Relaxed structures: CsHO

Films of CsHO were cut with (010), (100) or (110) faces. Each has the bulk's composition, and bare surfaces. The in-plane lattice was held at the bulk's, and all atoms relaxed.

The (010) surface of CsHO (Pnma), 8.6 Å film, relaxed in HSE06:
24
Lattice="11.6965 0 0 0 4.5177 0 0 0 19.4524" pbc="T T F"
Cs 4.887 1.053 6.263
Cs 0.961 3.312 6.263
H 8.197 0.665 6.67
H 9.347 2.923 6.67
O 7.507 1.172 7.106
O 10.038 3.431 7.106
O 1.683 0.952 7.946
O 4.166 3.211 7.946
H 2.437 1.53 8.105
H 3.411 3.789 8.105
Cs 10.333 1.08 8.856
Cs 7.211 3.339 8.856
Cs 4.485 1.179 10.597
Cs 1.363 3.438 10.597
H 8.286 0.729 11.348
H 9.259 2.988 11.348
O 7.531 1.307 11.507
O 10.014 3.566 11.507
O 1.659 1.087 12.347
O 4.189 3.345 12.347
H 2.349 1.594 12.783
H 3.499 3.853 12.783
Cs 10.736 1.206 13.19
Cs 6.809 3.464 13.19

The (010) surface of CsHO (Pnma), 8.6 Å film, relaxed in PBEsol:
24
Lattice="11.1162 0 0 0 4.3893 0 0 0 19.4524" pbc="T T F"
Cs 4.721 1.091 6.321
Cs 0.838 3.286 6.321
H 7.955 0.513 6.906
H 8.719 2.707 6.906
O 7.314 1.195 7.217
O 9.36 3.39 7.217
O 1.784 0.972 7.97
H 2.453 1.699 8.049
O 3.774 3.167 7.97
H 3.105 3.894 8.049
Cs 9.806 1.082 8.999
Cs 6.868 3.277 8.999
Cs 4.248 1.113 10.453
Cs 1.31 3.307 10.453
H 8.011 0.496 11.403
H 8.663 2.69 11.403
O 7.343 1.223 11.483
O 9.332 3.417 11.483
O 1.756 0.999 12.236
O 3.802 3.194 12.236
H 2.397 1.682 12.546
H 3.161 3.877 12.546
Cs 10.279 1.103 13.132
Cs 6.396 3.298 13.132

The (010) surface of CsHO (Pnma), 8.6 Å film, relaxed in r2SCAN:
24
Lattice="11.4172 0 0 0 4.4997 0 0 0 19.4524" pbc="T T F"
Cs 4.781 1.124 6.312
Cs 0.927 3.373 6.312
H 8.07 0.612 6.79
H 9.056 2.862 6.79
O 7.411 1.208 7.173
O 9.715 3.458 7.173
O 1.763 1.013 7.991
O 3.945 3.263 7.991
H 2.455 1.684 8.106
H 3.253 3.934 8.106
Cs 10.075 1.107 8.947
Cs 7.051 3.356 8.947
Cs 4.366 1.143 10.506
Cs 1.343 3.393 10.506
H 8.164 0.566 11.346
H 8.962 2.816 11.346
O 7.472 1.237 11.461
O 9.654 3.487 11.461
O 1.703 1.042 12.28
O 4.006 3.292 12.28
H 2.362 1.638 12.662
H 3.347 3.888 12.662
Cs 10.49 1.126 13.14
Cs 6.636 3.376 13.14

The (010) surface of CsHO (Pnma), 8.6 Å film, relaxed in r2SCAN+rVV10:
24
Lattice="11.2591 0 0 0 4.4376 0 0 0 19.4524" pbc="T T F"
Cs 4.71 1.125 6.333
Cs 0.92 3.343 6.333
H 7.987 0.581 6.803
H 8.902 2.8 6.803
O 7.331 1.196 7.164
O 9.558 3.415 7.164
O 1.761 1.02 8.039
O 3.869 3.238 8.039
H 2.444 1.704 8.14
H 3.185 3.923 8.14
Cs 9.941 1.097 8.96
Cs 6.948 3.316 8.96
Cs 4.311 1.122 10.492
Cs 1.319 3.341 10.492
H 8.074 0.514 11.312
H 8.815 2.733 11.312
O 7.39 1.199 11.413
O 9.498 3.418 11.413
O 1.701 1.023 12.289
O 3.928 3.241 12.289
H 2.357 1.638 12.65
H 3.272 3.856 12.65
Cs 10.34 1.094 13.119
Cs 6.549 3.313 13.119

The (110) surface of CsHO (Pnma), 9.2 Å film, relaxed in HSE06:
36
Lattice="6.3051 0 0 0 11.6965 0 0 0 21.5315" pbc="T T F"
H 3.306 9.663 6.1
H 6.271 2.308 6.841
Cs 3.375 1.412 6.933
O 0.423 1.476 6.981
O 3.389 9.991 6.999
Cs 0.19 10.345 6.951
H 1.766 8.093 7.911
O 4.507 4.285 8.428
Cs 1.316 4.563 8.405
Cs 4.536 7.12 8.384
O 1.172 7.592 8.476
H 4.247 3.454 8.839
H 0.262 9.233 9.68
Cs 3.133 10.376 9.935
Cs 6.279 1.282 10.046
O 3.277 1.654 9.991
O 6.21 9.998 10.148
H 2.772 2.421 10.279
H 4.886 8.27 11.252
O 1.449 4.15 11.383
Cs 1.379 7.131 11.485
O 4.382 7.502 11.541
Cs 4.525 4.528 11.596
H 1.091 3.385 11.851
H 3.411 9.302 12.692
Cs 3.123 1.272 13.148
O 0.181 1.744 13.055
O 3.152 10.133 13.104
Cs 0.037 10.411 13.127
H 5.892 2.245 13.621
O 4.27 4.142 14.532
Cs 1.163 4.497 14.581
O 0.931 7.325 14.55
Cs 4.284 7.26 14.598
H 1.388 8.156 14.69
H 4.352 3.815 15.431

The (110) surface of CsHO (Pnma), 9.2 Å film, relaxed in PBEsol:
36
Lattice="6.1458 0 0 0 11.1162 0 0 0 21.5315" pbc="T T F"
H 3.111 9.011 6.169
Cs 3.174 1.386 6.982
Cs 0.069 9.895 6.975
O 3.169 9.363 7.075
O 0.301 1.593 7.154
H 5.841 2.339 7.353
H 1.872 7.913 7.925
Cs 4.479 6.735 8.414
O 4.574 3.81 8.488
Cs 1.358 4.3 8.482
O 1.261 7.359 8.462
H 4.09 3.119 9.009
H 0.326 8.641 9.532
Cs 2.993 9.873 9.935
O 3.11 1.755 10.018
Cs 6.056 1.215 10.099
O 5.962 9.306 10.065
H 2.549 2.432 10.477
H 4.916 7.99 11.054
Cs 1.409 6.773 11.433
O 1.503 3.748 11.467
O 4.355 7.313 11.514
Cs 4.472 4.315 11.597
H 0.993 3.082 12
H 3.374 8.677 12.523
O 2.891 9.368 13.043
Cs 6.107 9.859 13.049
Cs 2.986 1.177 13.118
O 0.058 1.801 13.069
H 5.593 2.355 13.606
H 1.624 7.897 14.178
O 1.018 7.151 14.378
O 4.296 3.805 14.457
Cs 4.29 6.944 14.55
Cs 1.25 4.337 14.557
H 4.353 3.453 15.362

The (110) surface of CsHO (Pnma), 9.2 Å film, relaxed in r2SCAN:
36
Lattice="6.2464 0 0 0 11.4172 0 0 0 21.5315" pbc="T T F"
H 3.26 9.324 6.111
Cs 3.314 1.397 6.94
Cs 0.168 10.138 6.938
O 3.334 9.676 7.005
O 0.374 1.579 7.058
H 6.066 2.362 7.154
H 1.897 8.023 7.894
Cs 1.403 4.42 8.446
Cs 4.578 6.933 8.385
O 1.314 7.482 8.442
O 4.619 4.01 8.472
H 4.207 3.268 8.941
H 0.312 8.946 9.586
Cs 3.07 10.128 9.917
O 3.167 1.714 10.018
Cs 6.176 1.263 10.072
O 6.103 9.655 10.069
H 2.646 2.435 10.405
H 4.941 8.144 11.127
O 1.483 3.947 11.463
Cs 1.41 6.972 11.46
O 4.42 7.422 11.513
Cs 4.517 4.419 11.614
H 1.029 3.238 11.946
H 3.379 8.977 12.591
Cs 3.008 1.224 13.146
O 0.026 1.774 13.089
O 2.968 9.719 13.059
Cs 6.184 10.129 13.085
H 5.689 2.314 13.638
H 1.521 8.071 14.378
O 4.253 3.967 14.527
O 0.967 7.287 14.473
Cs 1.172 4.43 14.593
Cs 4.273 7.106 14.592
H 4.327 3.616 15.42

The (110) surface of CsHO (Pnma), 9.2 Å film, relaxed in r2SCAN+rVV10:
36
Lattice="6.165 0 0 0 11.2591 0 0 0 21.5315" pbc="T T F"
H 3.221 9.155 6.13
Cs 0.16 10.007 6.949
Cs 3.27 1.38 6.966
O 3.278 9.515 7.022
O 0.351 1.592 7.097
H 5.956 2.369 7.22
H 1.919 7.957 7.9
Cs 4.535 6.834 8.409
O 4.589 3.919 8.495
Cs 1.407 4.361 8.479
O 1.344 7.406 8.45
H 4.145 3.199 8.974
H 0.337 8.79 9.558
Cs 3.023 9.997 9.919
O 3.109 1.723 10.014
O 6.015 9.474 10.05
Cs 6.09 1.233 10.079
H 2.584 2.421 10.441
H 4.904 8.051 11.091
O 1.473 3.844 11.482
Cs 1.399 6.862 11.453
O 4.379 7.352 11.518
Cs 4.465 4.368 11.612
H 0.986 3.16 11.974
H 3.343 8.829 12.558
O 2.9 9.549 13.037
Cs 2.953 1.205 13.123
O 6.144 1.776 13.081
Cs 6.082 9.991 13.052
H 5.569 2.327 13.631
H 1.533 7.998 14.312
O 0.972 7.221 14.435
O 4.21 3.885 14.51
Cs 1.163 4.377 14.583
Cs 4.219 7.01 14.565
H 4.267 3.526 15.402
